Relaxed point defects in ZnBeSi2N4 (P21)

Each is one defect in a periodic cell, named by the atoms that it adds and removes. Nearby atoms may have rearranged, and its site needn't be the most stable one. Unless it was free, the lattice is the bulk crystal's, which may come from another functional.

Si in place of one N atom (Be16N63Si33Zn16, charge +6, atomic moments summing to 0.5 μB), loosely relaxed in r2SCAN:
128
Lattice="6.0141 9.6824 -0.0026 -6.0141 9.6824 0.0026 5.974 0 10.2421" pbc="T T T"
Zn -2.274 9.429 0.183
Si 0.74 9.585 0.277
Zn -2.232 4.842 0.418
Si 0.716 4.807 0.4
N 0.599 6.556 0.448
Si -5.318 9.708 0.416
Zn 3.825 9.699 0.448
Zn -2.245 14.577 0.412
Si 0.723 14.565 0.444
N 0.59 1.766 0.48
N -2.105 6.887 0.474
N 3.905 6.863 0.519
N 3.911 11.696 0.513
N 0.585 16.285 0.482
N 0.147 11.24 0.682
N 0.844 18.773 2.041
Be 0.663 2.419 2.091
N 0.761 4.268 2.078
Be 0.76 6.91 2.054
Si -2.228 7.235 2.125
N 0.66 9.217 2.081
Si -0.732 10.352 2.078
N 0.814 13.968 2.079
Be 0.727 16.96 2.09
Si 3.781 7.282 2.187
Si 3.793 12.138 2.172
Be 0.843 12.296 2.161
N 3.688 9.031 2.343
N -2.124 9.178 2.251
Si -2.376 12.315 2.331
N 3.744 13.888 2.345
N 3.695 4.291 2.352
N 2.235 1.799 2.738
N 2.242 11.484 2.726
N 2.241 6.622 2.769
N 2.309 16.337 2.759
Si -3.818 9.74 2.924
Be -0.731 4.66 3.021
Si 2.161 4.897 2.973
N 5.21 6.687 3.043
Be 5.245 9.694 3.037
Si 2.257 9.759 2.973
N 5.2 11.513 3.04
Si 2.246 14.578 2.954
N -0.768 6.841 3.068
N -0.87 11.699 3.061
Be -0.731 14.595 3.057
Be -0.433 8.482 3.174
N 2.09 4.428 4.614
N 5.415 9.033 4.618
N 2.07 9.293 4.591
N 8.143 9.302 4.56
N 5.404 13.851 4.639
N 2.083 14.139 4.598
Zn 2.192 2.45 4.739
Zn 2.197 7.287 4.704
Si 5.28 7.295 4.691
N -0.589 8.912 4.708
Zn 2.201 12.149 4.695
Si 5.268 12.109 4.696
N -0.616 13.887 4.651
Zn 2.205 16.975 4.696
Si -0.74 12.179 4.806
Si -0.757 7.18 4.879
Si 6.729 9.691 5.515
N 3.88 1.994 5.63
Si 0.703 4.816 5.564
Zn 3.766 4.887 5.579
N 0.599 6.543 5.642
N 6.593 6.614 5.584
N 3.886 6.87 5.611
Zn -2.222 9.676 5.565
Si 0.703 9.689 5.559
Zn 3.782 9.677 5.557
N 0.573 11.427 5.581
N 6.585 11.431 5.59
N 3.882 11.683 5.62
Zn 3.759 14.482 5.576
Si 0.707 14.564 5.553
N 3.843 16.475 5.678
N 6.782 4.223 7.179
Be 0.721 7.227 7.244
Be 6.734 7.23 7.195
N 0.759 9.06 7.179
N 6.788 9.067 7.159
Be 0.701 12.098 7.217
Be 6.806 12.106 7.156
N 6.771 13.877 7.198
Si 3.778 2.42 7.301
Si 3.761 7.245 7.283
Si 3.738 12.104 7.275
Si 3.749 16.921 7.342
N 3.691 4.152 7.478
N 3.699 8.991 7.468
N 9.722 8.99 7.463
N 3.708 13.832 7.492
N 2.251 6.569 7.883
N 8.248 6.573 7.911
N 2.249 11.418 7.875
N 8.259 11.419 7.873
Si 2.181 4.833 8.044
Si 2.175 9.671 8.001
Si 8.214 9.67 8.003
Be 5.239 4.805 8.113
N 5.187 6.613 8.13
Be 5.247 9.608 8.052
Be -0.78 9.657 8.14
Si 2.184 14.509 8.051
Be 5.224 14.518 8.11
N 5.189 1.803 8.164
N 5.137 11.43 8.184
N 5.183 16.314 8.19
N 8.094 4.372 9.737
Si 5.272 7.183 9.746
N 5.404 8.932 9.686
N 2.016 9.288 9.684
N 8.121 9.307 9.711
Zn 2.109 12.094 9.725
Si 5.283 12.158 9.69
Zn 8.343 12.158 9.695
N 8.046 14.092 9.732
Si 5.253 2.431 9.794
N 5.372 4.169 9.751
Zn 2.135 7.242 9.752
Zn 8.221 7.247 9.788
N 5.372 13.825 9.799
Si 5.249 16.962 9.815
N 5.378 18.697 9.761

Si in place of one N atom (Be16N63Si33Zn16, charge -2, atomic moments summing to 0.5 μB), loosely relaxed in r2SCAN:
128
Lattice="6.0141 9.6824 -0.0026 -6.0141 9.6824 0.0026 5.974 0 10.2421" pbc="T T T"
Si 0.709 4.859 0.433
Zn -2.239 9.487 0.435
Si -5.305 9.66 0.416
Si 0.723 9.684 0.4
Zn 3.776 9.675 0.442
N 0.683 11.421 0.435
Zn -2.218 14.322 0.44
Si 0.744 14.541 0.419
N 0.523 1.706 0.494
Zn -2.213 4.839 0.466
N 0.585 6.59 0.494
N -2.095 6.846 0.521
N 3.909 6.796 0.511
Si -2.323 11.633 0.54
N 3.887 11.682 0.525
N 0.592 16.271 0.486
N 0.792 9.057 2.044
Be 0.76 2.371 2.108
N 0.798 4.235 2.071
Be 0.738 7.261 2.09
N 6.798 9.043 2.058
Be 0.725 12.04 2.087
N 0.793 13.9 2.052
Be 0.737 16.923 2.093
Si -2.229 7.235 2.21
Si 3.783 7.242 2.17
Si 3.783 12.086 2.195
N 3.742 4.326 2.431
N -2.305 8.943 2.429
N 3.72 8.993 2.353
N 3.725 13.832 2.367
Si -2.213 12.201 2.604
N 2.244 6.63 2.773
N 2.284 11.413 2.768
N 2.268 16.234 2.761
N 2.149 1.709 2.885
Si 2.207 4.89 2.95
Si 2.202 9.675 2.927
Si 2.197 14.497 2.932
Be -0.744 4.808 3.03
Si -3.821 9.672 2.955
Be -0.734 9.661 3.017
Be 5.258 9.653 3.015
N -0.802 6.622 3.062
N 5.221 6.677 3.055
N -0.613 11.409 3.093
N 5.195 11.479 3.054
Be -0.772 14.56 3.054
N 2.073 4.465 4.62
N -0.612 8.992 4.645
N 5.397 9.016 4.646
N 8.09 9.224 4.622
N 2.071 9.281 4.605
N 5.407 13.845 4.644
N 2.082 14.102 4.608
Zn 2.256 2.458 4.73
Si -0.735 7.265 4.694
Zn 2.2 7.281 4.689
Si 5.281 7.278 4.693
Si -0.799 12.116 4.675
Zn 2.173 12.087 4.682
Si 5.287 12.101 4.687
N -0.607 13.868 4.659
Zn 2.21 16.929 4.671
Si 0.696 4.854 5.549
Si 0.679 9.711 5.54
Si 6.717 9.691 5.539
Si 0.697 14.529 5.544
Zn 3.771 4.835 5.558
N 0.567 6.591 5.603
N 6.588 6.589 5.594
N 3.896 6.85 5.626
Zn -2.251 9.667 5.556
Zn 3.761 9.695 5.558
N 0.542 11.442 5.616
N 6.598 11.424 5.582
N 3.891 11.697 5.613
Zn 3.768 14.508 5.56
N 3.897 16.516 5.627
N 3.905 1.95 5.71
N 6.781 4.228 7.177
Be 0.71 7.248 7.209
Be 6.744 7.248 7.199
N 0.753 9.057 7.17
N 6.788 9.059 7.175
Be 0.717 12.068 7.183
Be 6.736 12.063 7.178
N 6.799 13.909 7.172
Si 3.776 2.392 7.337
Si 3.774 7.25 7.298
Si 3.784 12.089 7.299
Si 3.775 16.943 7.294
N 3.713 4.143 7.481
N 3.702 8.992 7.47
N 9.722 8.995 7.472
N 3.697 13.84 7.477
N 2.238 11.39 7.799
N 2.259 6.569 7.862
N 8.27 6.598 7.85
N 8.268 11.409 7.89
Si 2.201 4.829 8.047
Si 2.174 9.656 8.047
Si 2.182 14.545 8.035
Be 5.242 4.802 8.149
Be 5.255 9.659 8.128
Si 8.206 9.664 8.054
N 5.281 11.491 8.053
Be 5.257 14.526 8.128
N 5.186 1.793 8.211
N 5.185 6.621 8.171
Be -0.78 9.645 8.158
N 5.191 16.334 8.165
Zn 1.951 12.194 9.629
N 8.022 4.526 9.683
N 5.425 8.96 9.718
N 1.995 9.165 9.678
N 8.088 9.234 9.715
Si 5.391 12.141 9.697
N 5.476 13.908 9.685
N 8.117 14.129 9.725
Si 5.228 2.41 9.846
N 5.372 4.154 9.781
Zn 2.178 7.208 9.785
Zn 8.21 7.227 9.799
Si 5.272 7.251 9.809
Zn 8.233 12.122 9.782
Si 5.241 16.927 9.825
N 5.351 18.669 9.769

Si in place of one Zn atom (Be16N64Si33Zn15, charge +2), loosely relaxed in r2SCAN:
128
Lattice="6.0141 9.6824 -0.0026 -6.0141 9.6824 0.0026 5.974 0 10.2421" pbc="T T T"
Zn -2.242 4.788 0.436
Si 0.71 4.838 0.425
Zn 3.781 9.659 0.428
Zn -2.234 14.538 0.441
Si 0.702 14.498 0.431
N 0.606 1.737 0.472
N 0.582 6.591 0.474
N -2.125 6.809 0.499
N 3.914 6.853 0.501
Si -5.29 9.691 0.457
Si -2.23 9.656 0.463
Si 0.714 9.697 0.468
N -2.095 11.435 0.525
N 0.596 11.423 0.489
N 3.916 11.665 0.509
N 0.587 16.246 0.478
Be 0.716 2.401 2.1
N 0.776 4.221 2.063
Be 0.74 7.224 2.102
N -2.331 9.041 2.14
N 0.785 9.064 2.087
N 6.791 9.052 2.066
Be 0.757 12.085 2.11
N 0.786 13.896 2.073
Be 0.717 16.893 2.101
Si -2.237 7.208 2.16
Si 3.789 7.246 2.18
Si -2.227 12.054 2.22
Si 3.789 12.084 2.183
N 3.717 4.106 2.32
N 3.719 8.991 2.351
N 3.72 13.832 2.352
N 2.261 1.726 2.759
N 2.277 6.56 2.751
N 2.275 11.412 2.766
N 2.271 16.265 2.759
Si 2.204 4.814 2.927
Si -3.851 9.682 2.937
Si 2.208 14.508 2.941
Be -0.763 4.799 3.025
N 5.207 6.629 3.048
N -0.821 6.668 3.047
Be -0.666 9.681 3.045
Si 2.22 9.672 2.951
Be 5.238 9.653 3.029
N 5.211 11.478 3.049
Be -0.747 14.478 3.024
N -0.798 11.467 3.064
N 2.087 4.414 4.599
N -0.614 9.005 4.638
N 5.409 8.995 4.635
N 8.121 9.248 4.585
N 2.086 9.253 4.618
N -0.614 13.835 4.642
N 5.401 13.841 4.637
N 2.084 14.103 4.61
Zn 2.211 2.418 4.689
Zn 2.21 7.245 4.672
Si -0.739 7.261 4.703
Si 5.279 7.253 4.691
Si -0.731 12.099 4.713
Zn 2.211 12.099 4.682
Si 5.281 12.1 4.692
Zn 2.211 16.921 4.685
Si 0.698 4.838 5.538
Si 6.718 9.674 5.531
Si 0.696 14.519 5.546
N 3.894 1.992 5.635
Zn 3.768 4.831 5.563
N 0.576 6.58 5.593
N 6.588 6.578 5.596
N 3.895 6.838 5.633
Zn -2.239 9.675 5.585
Si 0.706 9.679 5.559
Zn 3.777 9.675 5.552
N 0.581 11.416 5.609
N 6.594 11.413 5.589
N 3.897 11.676 5.634
Zn 3.771 14.516 5.564
N 3.894 16.524 5.638
N 6.778 4.216 7.188
Be 0.719 7.218 7.216
Be 6.736 7.225 7.21
N 0.791 9.059 7.22
N 6.765 9.061 7.189
Be 0.71 12.074 7.221
Be 6.751 12.074 7.198
N 6.776 13.895 7.179
Si 3.769 2.406 7.306
Si 3.769 7.243 7.298
Si 3.769 12.094 7.297
Si 3.769 16.925 7.311
N 3.701 4.152 7.482
N 3.715 8.992 7.486
N 9.713 8.99 7.498
N 3.702 13.83 7.482
N 2.254 6.575 7.886
N 8.265 6.568 7.883
N 2.263 11.412 7.905
N 8.267 11.41 7.886
Si 2.181 4.82 8.05
Be 5.242 4.798 8.143
Si 2.219 9.679 8.052
Be 5.228 9.674 8.086
Si 8.19 9.669 8.055
Si 2.185 14.508 8.054
Be 5.229 14.478 8.142
N 5.192 1.795 8.174
N 5.193 6.661 8.182
Be -0.769 9.659 8.151
N 5.183 11.46 8.173
N 5.191 16.31 8.177
N 8.079 4.411 9.734
N 8.009 9.243 9.726
N 8.054 14.094 9.721
Si 5.257 2.412 9.812
N 5.38 4.154 9.764
Zn 2.167 7.191 9.791
Si 5.23 7.221 9.825
Zn 8.198 7.244 9.788
N 2.236 9.3 9.836
Zn 2.177 12.12 9.797
Si 5.276 12.064 9.802
Zn 8.21 12.093 9.794
N 5.347 13.793 9.792
Si 5.266 16.935 9.81
N 5.441 18.679 9.758
N 5.21 9.05 9.9

Si in place of one Zn atom (Be16N64Si33Zn15, charge +1, atomic moments summing to 0.4 μB), loosely relaxed in r2SCAN:
128
Lattice="6.0141 9.6824 -0.0026 -6.0141 9.6824 0.0026 5.974 0 10.2421" pbc="T T T"
Zn -2.238 4.781 0.44
Si 0.707 4.847 0.424
Zn 3.794 9.646 0.415
Zn -2.227 14.547 0.437
Si 0.707 14.499 0.429
N 0.616 1.744 0.476
N 0.571 6.6 0.474
N -2.13 6.786 0.518
N 3.918 6.862 0.498
Si -5.201 9.694 0.48
Si 0.666 9.692 0.465
N 0.592 11.425 0.489
N -2.094 11.493 0.521
N 3.919 11.657 0.507
N 0.591 16.241 0.481
Si -2.408 9.714 0.564
Be 0.737 2.408 2.099
N 0.782 4.227 2.063
Be 0.738 7.222 2.103
N 6.747 9.012 2.086
N 0.781 9.062 2.087
Be 0.748 12.08 2.107
N 0.788 13.893 2.072
Be 0.719 16.891 2.106
Si -2.214 7.188 2.183
Si 3.79 7.248 2.178
N -2.239 8.978 2.231
Si -2.234 12.077 2.218
Si 3.793 12.075 2.181
N 3.724 4.131 2.324
N 3.716 8.99 2.347
N 3.722 13.821 2.358
N 2.265 1.774 2.798
N 2.277 6.565 2.75
Si -3.826 9.702 2.829
N 2.275 11.41 2.762
N 2.28 16.249 2.767
Si 2.208 4.821 2.931
Si 2.215 9.668 2.941
Si 2.21 14.5 2.944
Be -0.751 4.793 3.031
Be 5.253 9.635 3.016
Be -0.69 9.654 3.041
N 5.214 11.474 3.049
Be -0.751 14.484 3.027
N -0.8 6.625 3.062
N 5.202 6.62 3.051
N -0.806 11.471 3.063
N 8.119 9.266 4.535
N 2.09 4.424 4.605
N -0.618 8.996 4.64
N 5.408 8.989 4.629
N 2.085 9.252 4.609
N -0.612 13.834 4.643
N 5.404 13.835 4.642
N 2.085 14.095 4.613
Zn 2.212 2.419 4.701
Zn 2.211 7.246 4.673
Si -0.736 7.253 4.704
Si 5.283 7.251 4.69
Si -0.732 12.096 4.711
Zn 2.211 12.094 4.677
Si 5.285 12.095 4.691
Zn 2.209 16.947 4.676
Si 0.7 4.837 5.541
Si 0.7 9.676 5.543
Zn 3.784 9.677 5.532
Si 6.732 9.673 5.506
Si 0.698 14.519 5.546
N 3.899 1.992 5.643
Zn 3.773 4.829 5.567
N 0.576 6.578 5.599
N 6.593 6.577 5.596
N 3.898 6.832 5.63
Zn -2.259 9.671 5.565
N 0.581 11.414 5.603
N 6.593 11.411 5.594
N 3.897 11.678 5.629
Zn 3.771 14.516 5.563
N 3.892 16.523 5.639
N 6.78 4.219 7.19
Be 0.719 7.221 7.213
Be 6.736 7.234 7.211
N 0.783 9.056 7.192
N 6.77 9.063 7.176
Be 0.713 12.069 7.22
Be 6.745 12.069 7.201
N 6.779 13.894 7.181
Si 3.775 2.403 7.311
Si 3.774 7.246 7.293
Si 3.768 12.093 7.294
Si 3.77 16.93 7.313
N 3.724 8.994 7.449
N 3.706 4.15 7.485
N 9.712 8.993 7.501
N 3.701 13.831 7.483
N 2.259 6.567 7.877
N 8.267 6.572 7.885
N 2.262 11.405 7.893
N 8.269 11.41 7.886
Si 2.219 9.661 8.014
Si 2.185 4.817 8.052
Be 5.206 9.677 8.106
Si 8.183 9.668 8.057
Si 2.186 14.513 8.057
Be 5.233 14.486 8.147
N 5.198 1.794 8.177
Be 5.241 4.804 8.153
N 5.189 6.674 8.195
Be -0.757 9.657 8.162
N 5.182 11.468 8.172
N 5.195 16.319 8.18
N 8.08 4.42 9.735
N 2.211 9.229 9.731
N 7.984 9.247 9.727
N 8.058 14.087 9.721
Si 5.266 2.405 9.819
N 5.383 4.151 9.765
Zn 2.174 7.18 9.788
Si 5.207 7.258 9.844
Zn 8.192 7.25 9.794
Zn 2.179 12.118 9.795
Si 5.273 12.072 9.806
Zn 8.208 12.083 9.798
N 5.354 13.805 9.782
Si 5.28 16.957 9.816
N 5.469 18.694 9.77
N 5.139 9.076 9.934

Si in place of one Be atom (Be15N64Si33Zn16, charge +2), loosely relaxed in r2SCAN:
128
Lattice="6.0141 9.6824 -0.0026 -6.0141 9.6824 0.0026 5.974 0 10.2421" pbc="T T T"
Zn -2.227 4.832 0.431
Si 0.719 4.835 0.418
Si -5.301 9.684 0.42
Zn -2.243 9.689 0.363
Si 0.71 9.707 0.379
Zn 3.796 9.684 0.436
Zn -2.227 14.525 0.435
Si 0.719 14.53 0.414
N 0.594 1.74 0.477
N 0.592 6.581 0.479
N 3.91 6.842 0.509
N -2.103 6.851 0.506
N 0.595 11.434 0.47
N -2.099 11.675 0.512
N 3.915 11.684 0.509
N 0.593 16.265 0.479
Be 0.846 12.132 2.028
Be 0.718 2.394 2.089
N 0.787 4.22 2.066
Be 0.732 7.139 2.097
N 0.72 9.116 2.098
N 6.816 9.055 2.056
N 0.798 13.896 2.059
Be 0.73 16.911 2.088
Si -2.227 7.198 2.17
Si 3.787 7.242 2.178
Si -2.274 12.108 2.159
Si 3.809 12.103 2.175
N 3.727 4.145 2.36
N -2.252 9.001 2.366
N 3.708 8.991 2.35
N 3.73 13.845 2.355
N 2.265 1.733 2.762
N 2.265 6.575 2.76
N 2.284 11.428 2.757
N 2.279 16.263 2.76
Si 2.206 4.827 2.939
Si -3.846 9.689 2.949
Si 2.214 14.514 2.937
Be -0.743 4.778 3.023
N 5.207 6.637 3.048
Si -0.741 9.649 3.004
Si 2.251 9.699 2.959
Be 5.255 9.66 3.031
Be -0.754 14.499 3.023
N -0.795 6.655 3.052
N -0.848 11.419 3.08
N 5.213 11.481 3.052
N 2.087 4.42 4.608
N -0.607 9.009 4.628
N 5.406 9.001 4.635
N 2.078 9.264 4.607
N 8.104 9.259 4.601
N -0.611 13.831 4.634
N 5.403 13.845 4.642
N 2.084 14.108 4.604
Zn 2.201 2.424 4.689
Si -0.737 7.21 4.711
Zn 2.218 7.249 4.679
Si 5.279 7.259 4.691
Si -0.745 12.116 4.745
Zn 2.217 12.115 4.684
Si 5.28 12.102 4.697
Zn 2.201 16.932 4.68
Si 6.709 9.681 5.547
Si 0.7 14.525 5.546
N 3.886 1.99 5.643
Si 0.702 4.833 5.551
Zn 3.769 4.84 5.568
N 0.581 6.582 5.596
N 6.588 6.58 5.592
N 3.894 6.842 5.629
Zn -2.286 9.681 5.621
Si 0.734 9.698 5.58
Zn 3.783 9.675 5.573
N 0.577 11.421 5.593
N 6.59 11.42 5.595
N 3.892 11.678 5.63
Zn 3.767 14.511 5.57
N 3.891 16.535 5.633
N 6.78 4.218 7.181
Be 0.717 7.222 7.226
Be 6.73 7.229 7.213
N 0.761 9.056 7.186
N 6.781 9.06 7.187
Be 0.718 12.083 7.233
Be 6.731 12.075 7.215
N 6.78 13.9 7.185
Si 3.765 2.412 7.32
Si 3.769 7.248 7.303
Si 3.767 12.093 7.302
Si 3.768 16.927 7.315
N 3.703 4.153 7.477
N 3.7 8.994 7.478
N 9.715 8.992 7.487
N 3.701 13.836 7.478
N 2.252 6.575 7.879
N 8.266 6.574 7.881
N 2.251 11.414 7.88
N 8.265 11.41 7.886
Si 2.187 4.831 8.053
Be 5.238 4.812 8.143
Si 2.188 9.671 8.055
Be 5.237 9.657 8.128
Si 8.196 9.669 8.063
Si 2.186 14.511 8.056
Be 5.237 14.495 8.143
N 5.191 1.798 8.175
N 5.191 6.641 8.174
Be -0.785 9.659 8.161
N 5.186 11.481 8.175
N 5.192 16.323 8.174
N 8.078 4.418 9.727
N 2.054 9.253 9.725
N 8.074 9.257 9.744
N 8.077 14.106 9.724
Si 5.26 2.423 9.814
N 5.381 4.163 9.763
Zn 2.177 7.247 9.787
Zn 8.203 7.247 9.794
Si 5.261 7.257 9.808
N 5.378 9.003 9.763
Zn 2.178 12.1 9.788
Si 5.256 12.117 9.805
Zn 8.215 12.108 9.783
N 5.379 13.848 9.765
Si 5.257 16.944 9.816
N 5.379 18.684 9.766

Si in place of one Be atom (Be15N64Si33Zn16, charge +1, atomic moments summing to 0.5 μB), loosely relaxed in r2SCAN:
128
Lattice="6.0141 9.6824 -0.0026 -6.0141 9.6824 0.0026 5.974 0 10.2421" pbc="T T T"
Zn -2.228 4.826 0.437
Si 0.72 4.835 0.42
Si -5.296 9.683 0.424
Zn -2.189 9.691 0.435
Si 0.658 9.701 0.443
Zn 3.78 9.676 0.435
Zn -2.23 14.523 0.438
Si 0.718 14.529 0.417
N 0.594 1.739 0.478
N 0.592 6.575 0.477
N -2.106 6.836 0.51
N 3.912 6.843 0.508
N 0.599 11.446 0.474
N -2.115 11.706 0.502
N 3.916 11.682 0.511
N 0.592 16.266 0.477
Be 0.82 12.118 2.041
Be 0.729 2.391 2.092
N 0.79 4.217 2.066
Be 0.767 7.16 2.092
N 0.871 9.019 2.11
N 6.79 9.056 2.064
N 0.793 13.889 2.06
Be 0.725 16.904 2.093
Si -2.254 7.181 2.18
Si 3.802 7.241 2.181
Si -2.262 12.109 2.161
Si 3.808 12.093 2.18
N 3.725 4.149 2.364
N -2.357 8.925 2.422
N 3.763 8.989 2.361
N 3.724 13.834 2.358
N 2.27 1.723 2.764
N 2.285 6.565 2.764
Si -0.738 9.687 2.779
N 2.29 11.412 2.761
N 2.255 16.233 2.765
Si 2.209 4.825 2.941
Si 2.204 14.496 2.941
Be -0.748 4.79 3.023
N -0.804 6.638 3.04
Si -3.864 9.67 2.965
Si 2.292 9.674 2.964
Be 5.271 9.651 3.028
Be -0.757 14.495 3.032
N 5.215 6.63 3.056
N -0.836 11.474 3.087
N 5.218 11.483 3.057
N -0.599 9.036 4.537
N 2.081 4.42 4.611
N 5.406 9.001 4.646
N 2.105 9.266 4.619
N 8.087 9.265 4.625
N -0.614 13.845 4.649
N 5.4 13.849 4.641
N 2.081 14.099 4.612
Zn 2.202 2.418 4.687
Si -0.736 7.249 4.678
Zn 2.22 7.253 4.677
Si 5.281 7.26 4.698
Si -0.745 12.124 4.743
Zn 2.217 12.104 4.683
Si 5.28 12.107 4.7
Zn 2.2 16.938 4.676
Si 0.695 4.845 5.546
Si 0.72 9.697 5.538
N 3.887 1.993 5.645
Zn 3.762 4.839 5.572
N 0.573 6.595 5.583
N 6.59 6.581 5.598
N 3.895 6.839 5.632
Zn -2.257 9.675 5.578
Zn 3.79 9.679 5.586
Si 6.703 9.685 5.563
N 0.576 11.425 5.592
N 6.587 11.426 5.602
N 3.895 11.683 5.634
Si 0.7 14.527 5.553
Zn 3.767 14.524 5.565
N 3.899 16.552 5.622
N 6.781 4.219 7.186
Be 0.713 7.234 7.213
Be 6.728 7.234 7.218
N 0.753 9.063 7.169
N 6.773 9.062 7.196
Be 0.72 12.079 7.225
Be 6.727 12.08 7.219
N 6.776 13.911 7.183
Si 3.76 2.41 7.318
Si 3.767 7.248 7.305
Si 3.768 12.096 7.306
Si 3.767 16.94 7.306
N 3.697 4.153 7.48
N 3.698 8.992 7.481
N 9.707 9.003 7.48
N 3.7 13.842 7.476
N 2.247 6.579 7.877
N 8.268 6.58 7.879
N 2.25 11.414 7.877
N 8.261 11.417 7.887
Si 2.182 4.834 8.057
Be 5.234 4.809 8.145
Be 5.238 9.648 8.139
Si 2.185 9.67 8.057
Si 8.185 9.675 8.077
Si 2.186 14.517 8.059
Be 5.236 14.503 8.142
N 5.187 1.8 8.175
N 5.183 6.627 8.172
Be -0.786 9.66 8.153
N 5.186 11.486 8.18
N 5.189 16.33 8.169
N 8.076 4.42 9.726
N 5.386 8.977 9.73
N 2.072 9.265 9.736
N 8.076 14.106 9.726
Si 5.259 2.419 9.817
N 5.381 4.158 9.766
Si 5.257 7.248 9.808
Zn 2.184 7.258 9.793
Zn 8.196 7.267 9.798
N 8.048 9.274 9.755
Zn 2.174 12.098 9.784
Si 5.254 12.121 9.813
Zn 8.21 12.099 9.791
N 5.38 13.856 9.762
Si 5.257 16.947 9.813
N 5.382 18.687 9.762
